Crystal record: Hf3ZrCo4Zn2 (C2)

Hf3ZrCo4Zn2 was derived from Hf2Co2Zn (Immm; itself a constructed crystal) by replacing 25% of the Hf by Zr in an ordered pattern.

Structure relaxed by r2SCAN in the program VASP. Relaxed separately: PBEsol (VASP) and the machine-learned potential PET-OMat-S.

Computing times, on virtual CPUs of a shared AMD EPYC server
Method | k-points | One run
r2SCAN (VASP) | 7×7×5 | 3.6 min on 12 CPUs
PBEsol (VASP) | 7×7×5 | 2.7 min on 4 CPUs
PET-OMat-S | n/a | under 1 s on 1 CPU
One run is the wall time to compute the 10-atom cell from scratch, at fixed geometry with those k-points, plus any analysis of its bands, orbitals and charges, which differs between methods.

The properties listed below are for a state with no moment on Co. The density of states is a broadened average over interpolated bands, and can be 20% or more from the value at the Fermi level itself.

The crystal is monoclinic (C2). Its primitive cell in extended XYZ format, in Å:
10
Lattice="-2.0119 2.5877 -3.6651 2.0119 -2.5877 -3.6651 -4.0228 -5.1746 0" pbc="T T T"
Co -2.002 -6.328 -3.669
Co -2.021 -1.149 -3.653
Co -2.002 -4.025 -3.653
Co -2.021 1.153 -3.669
Zn -4.018 -2.588 -3.669
Zn -0.005 -2.586 -3.669
Zr 0 0 -5.186
Hf -2.011 -2.587 -1.518
Hf 0 0 -2.15
Hf -2.011 -2.587 -5.815

Formation energy (eV/atom): r2SCAN gives −0.289, PBEsol gives −0.395, PET-OMat-S gives −0.376
Volume per atom (Å³): r2SCAN gives 15.26, PBEsol gives 14.98, PET-OMat-S gives 15.62
Bulk modulus (GPa): PET-OMat-S gives 145
Density of states within 0.4 eV of E_F (states/eV per atom): r2SCAN gives 0.80, PBEsol gives 0.85

It has no band gap in r2SCAN.

At 0 K, PET-OMat-S finds no imaginary vibration in a supercell of 80 atoms.